Relaxed structures from a DFT study of these cases:
- Cu (Fm-3m)
- pseudomorphic Cu on Al(111)

They can include metastable forms and reference structures, such as a clean host or a free molecule. Learned potentials proposed many of the starting structures, and made any amorphous part.

Whole layers (Al8Cu), relaxed in r2SCAN+rVV10 with the first 2 atoms held:
9
Lattice="2.821 0 0 1.4105 2.4431 0 0 0 38.1" pbc="T T F"
Al 1.41 0.814 2
Al 2.821 1.629 4.303
Al 2.821 0.001 6.606
Al 1.41 0.816 8.919
Al 2.821 1.63 11.231
Al 2.821 0.002 13.532
Al 1.411 0.817 15.829
Al 2.821 1.633 18.128
Cu 2.821 0.004 20.037

Whole layers (Al8Cu), relaxed in r2SCAN+rVV10 with the first 2 atoms held:
9
Lattice="2.821 0 0 1.4105 2.4431 0 0 0 38.1" pbc="T T F"
Al 1.41 0.814 2
Al 2.821 1.629 4.303
Al 1.411 2.443 6.608
Al 1.41 0.814 8.922
Al 2.821 1.627 11.237
Al 1.411 2.441 13.536
Al 1.41 0.812 15.841
Al 2.821 1.626 18.137
Cu 1.41 0.811 20.047

Whole layers (Al8Cu), relaxed in PBEsol with the first 2 atoms held:
9
Lattice="2.8386 0 0 1.4193 2.4583 0 0 0 38.337" pbc="T T F"
Al 1.419 0.819 2.012
Al 2.839 1.639 4.33
Al 0 0 6.642
Al 1.419 0.819 8.967
Al 2.839 1.637 11.293
Al 1.419 2.456 13.606
Al 1.419 0.818 15.912
Al 2.839 1.639 18.218
Cu 0 0 20.111

Whole layers (Al8Cu), relaxed in rev-vdW-DF2 with the first 2 atoms held:
9
Lattice="2.8594 0 0 1.4297 2.4763 0 0 0 38.6185" pbc="T T F"
Al 1.43 0.826 2.027
Al 2.859 1.651 4.362
Al 0 0 6.687
Al 1.43 0.826 9.028
Al 2.859 1.651 11.37
Al 0 0 13.697
Al 1.43 0.826 16.016
Al 2.859 1.652 18.331
Cu 2.859 0.001 20.247

Whole layers (Al8Cu), relaxed in RPBE with the first 2 atoms held:
9
Lattice="2.8748 0 0 1.4374 2.4897 0 0 0 38.8269" pbc="T T F"
Al 1.437 0.83 2.038
Al 2.875 1.66 4.385
Al 1.437 2.489 6.724
Al 1.437 0.829 9.076
Al 2.875 1.658 11.431
Al 1.437 2.487 13.771
Al 1.437 0.827 16.104
Al 2.875 1.656 18.436
Cu 1.437 2.486 20.396

Whole layers (Al8Cu2), relaxed in r2SCAN+rVV10 with the first 2 atoms held:
10
Lattice="2.821 0 0 1.4105 2.4431 0 0 0 38.1" pbc="T T F"
Al 1.41 0.814 2
Al 2.821 1.629 4.303
Al 1.411 2.442 6.6
Al 1.411 0.812 8.909
Al 2.821 1.625 11.205
Al 1.411 2.438 13.512
Al 1.41 0.808 15.803
Al 2.821 1.621 18.11
Cu 1.41 2.435 20.053
Cu 1.411 0.806 21.902

Whole layers (Al8Cu2), relaxed in r2SCAN+rVV10 with the first 2 atoms held:
10
Lattice="2.821 0 0 1.4105 2.4431 0 0 0 38.1" pbc="T T F"
Al 1.41 0.814 2
Al 2.821 1.629 4.303
Al 2.821 0.001 6.6
Al 1.41 0.816 8.909
Al 2.821 1.631 11.206
Al 2.821 0.003 13.512
Al 1.41 0.817 15.804
Al 2.821 1.633 18.108
Cu 2.821 0.004 20.047
Cu 2.821 1.633 21.895

Whole layers (Al8Cu2), relaxed in PBEsol with the first 2 atoms held:
10
Lattice="2.8386 0 0 1.4193 2.4583 0 0 0 38.337" pbc="T T F"
Al 1.419 0.819 2.012
Al 2.839 1.639 4.33
Al 1.419 2.457 6.637
Al 1.419 0.817 8.956
Al 2.839 1.634 11.267
Al 1.42 2.452 13.586
Al 1.42 0.812 15.887
Al 2.839 1.631 18.197
Cu 1.42 2.45 20.118
Cu 2.839 1.63 21.949

Whole layers (Al8Cu2), relaxed in rev-vdW-DF2 with the first 2 atoms held:
10
Lattice="2.8594 0 0 1.4297 2.4763 0 0 0 38.6185" pbc="T T F"
Al 1.43 0.826 2.027
Al 2.859 1.651 4.362
Al 1.43 2.476 6.681
Al 1.43 0.824 9.016
Al 2.859 1.649 11.342
Al 1.43 2.474 13.677
Al 1.43 0.822 15.99
Al 2.859 1.648 18.308
Cu 1.43 2.473 20.243
Cu 2.859 1.647 22.111

Whole layers (Al8Cu2), relaxed in RPBE with the first 2 atoms held:
10
Lattice="2.8748 0 0 1.4374 2.4897 0 0 0 38.8269" pbc="T T F"
Al 1.437 0.83 2.038
Al 2.875 1.66 4.385
Al 0 0 6.72
Al 1.437 0.83 9.069
Al 2.875 1.66 11.409
Al 0 0 13.757
Al 1.437 0.83 16.087
Al 2.875 1.66 18.423
Cu 2.875 0 20.406
Cu 2.875 1.66 22.336

Whole layers (Al8Cu3), relaxed in r2SCAN+rVV10 with the first 2 atoms held:
11
Lattice="2.821 0 0 1.4105 2.4431 0 0 0 38.1" pbc="T T F"
Al 1.41 0.814 2
Al 2.821 1.629 4.303
Al 0 0 6.599
Al 1.41 0.815 8.908
Al 2.821 1.629 11.213
Al 2.821 0.001 13.519
Al 1.41 0.815 15.812
Al 2.821 1.629 18.107
Cu 1.41 2.442 20.05
Cu 2.821 1.627 21.948
Cu 1.41 2.442 23.776

Whole layers (Al8Cu3), relaxed in r2SCAN+rVV10 with the first 2 atoms held:
11
Lattice="2.821 0 0 1.4105 2.4431 0 0 0 38.1" pbc="T T F"
Al 1.41 0.814 2
Al 2.821 1.629 4.303
Al 0 0 6.599
Al 1.411 0.814 8.908
Al 2.821 1.629 11.213
Al 1.411 2.443 13.519
Al 1.411 0.813 15.812
Al 2.821 1.627 18.107
Cu 1.41 2.441 20.05
Cu 2.821 1.627 21.946
Cu 1.411 0.813 23.769

Whole layers (Al8Cu3), relaxed in PBEsol with the first 2 atoms held:
11
Lattice="2.8386 0 0 1.4193 2.4583 0 0 0 38.337" pbc="T T F"
Al 1.419 0.819 2.012
Al 2.839 1.639 4.33
Al 0 0 6.636
Al 1.419 0.82 8.956
Al 2.838 1.64 11.274
Al 2.838 0.001 13.593
Al 1.419 0.821 15.895
Al 2.838 1.639 18.196
Cu 2.838 0.001 20.122
Cu 2.838 1.64 22.006
Cu 1.419 0.82 23.816

Whole layers (Al8Cu3), relaxed in rev-vdW-DF2 with the first 2 atoms held:
11
Lattice="2.8594 0 0 1.4297 2.4763 0 0 0 38.6185" pbc="T T F"
Al 1.43 0.826 2.027
Al 2.859 1.651 4.362
Al 0 0 6.681
Al 1.43 0.826 9.016
Al 2.859 1.652 11.35
Al 2.859 0.001 13.685
Al 1.43 0.827 15.999
Al 2.859 1.652 18.306
Cu 2.859 0.001 20.247
Cu 2.859 1.652 22.157
Cu 1.43 0.826 24.003

Whole layers (Al8Cu3), relaxed in RPBE with the first 2 atoms held:
11
Lattice="2.8748 0 0 1.4374 2.4897 0 0 0 38.8269" pbc="T T F"
Al 1.437 0.83 2.038
Al 2.875 1.66 4.385
Al 0 0 6.719
Al 1.438 0.83 9.068
Al 2.875 1.659 11.416
Al 1.438 2.489 13.764
Al 1.438 0.829 16.094
Al 2.875 1.659 18.42
Cu 1.438 2.488 20.408
Cu 2.875 1.658 22.386
Cu 1.438 0.828 24.294

Whole layers (Al8Cu), relaxed in r2SCAN+rVV10 with the first 2 atoms held:
9
Lattice="2.821 0 0 1.4105 2.4431 0 0 0 38.1" pbc="T T F"
Al 1.41 0.814 2
Al 2.821 1.629 4.303
Al 0 0 6.597
Al 1.41 0.814 8.907
Al 2.821 1.629 11.216
Al 2.821 0.001 13.506
Al 1.41 0.816 15.796
Cu 2.821 1.63 17.785
Al 2.821 0.001 19.835

Whole layers (Al8Cu), relaxed in r2SCAN+rVV10 with the first 2 atoms held:
9
Lattice="2.821 0 0 1.4105 2.4431 0 0 0 38.1" pbc="T T F"
Al 1.41 0.814 2
Al 2.821 1.629 4.303
Al 0 0 6.598
Al 1.41 0.814 8.908
Al 2.821 1.628 11.218
Al 1.411 2.442 13.509
Al 1.411 0.813 15.799
Cu 2.821 1.627 17.786
Al 1.41 0.813 19.834

Whole layers (Al8Cu), relaxed in PBEsol with the first 2 atoms held:
9
Lattice="2.8386 0 0 1.4193 2.4583 0 0 0 38.337" pbc="T T F"
Al 1.419 0.819 2.012
Al 2.839 1.639 4.33
Al 0 0 6.632
Al 1.419 0.819 8.953
Al 2.838 1.639 11.275
Al 2.838 0.001 13.573
Al 1.419 0.821 15.867
Cu 2.838 1.641 17.838
Al 2.838 0.002 19.875

Whole layers (Al8Cu), relaxed in rev-vdW-DF2 with the first 2 atoms held:
9
Lattice="2.8594 0 0 1.4297 2.4763 0 0 0 38.6185" pbc="T T F"
Al 1.43 0.826 2.027
Al 2.859 1.651 4.362
Al 0 0 6.678
Al 1.43 0.826 9.014
Al 2.859 1.651 11.353
Al 0 0 13.662
Al 1.43 0.825 15.961
Cu 2.859 1.651 17.949
Al 1.43 2.476 20.016

Whole layers (Al8Cu), relaxed in RPBE with the first 2 atoms held:
9
Lattice="2.8748 0 0 1.4374 2.4897 0 0 0 38.8269" pbc="T T F"
Al 1.437 0.83 2.038
Al 2.875 1.66 4.385
Al 0 0 6.715
Al 1.437 0.83 9.065
Al 2.875 1.66 11.417
Al 2.875 0.001 13.742
Al 1.437 0.832 16.061
Cu 2.875 1.662 18.096
Al 2.875 0.002 20.207
